Relaxed structures from a DFT study of Pd2Al3 (P-3m1)

They can include metastable forms and reference structures, such as a clean host or a free molecule. Learned potentials proposed many of the starting structures, and made any amorphous part.

A crystal (3 Al and 2 Pd atoms), relaxed in rev-vdW-DF2:
5
Lattice="4.2278 0 0 -2.1139 3.6614 0 0 0 5.1936" pbc="T T T"
Al 0 0 0
Pd 0 2.441 0.822
Al 2.114 1.22 1.843
Al 0 2.441 3.351
Pd 2.114 1.22 4.372
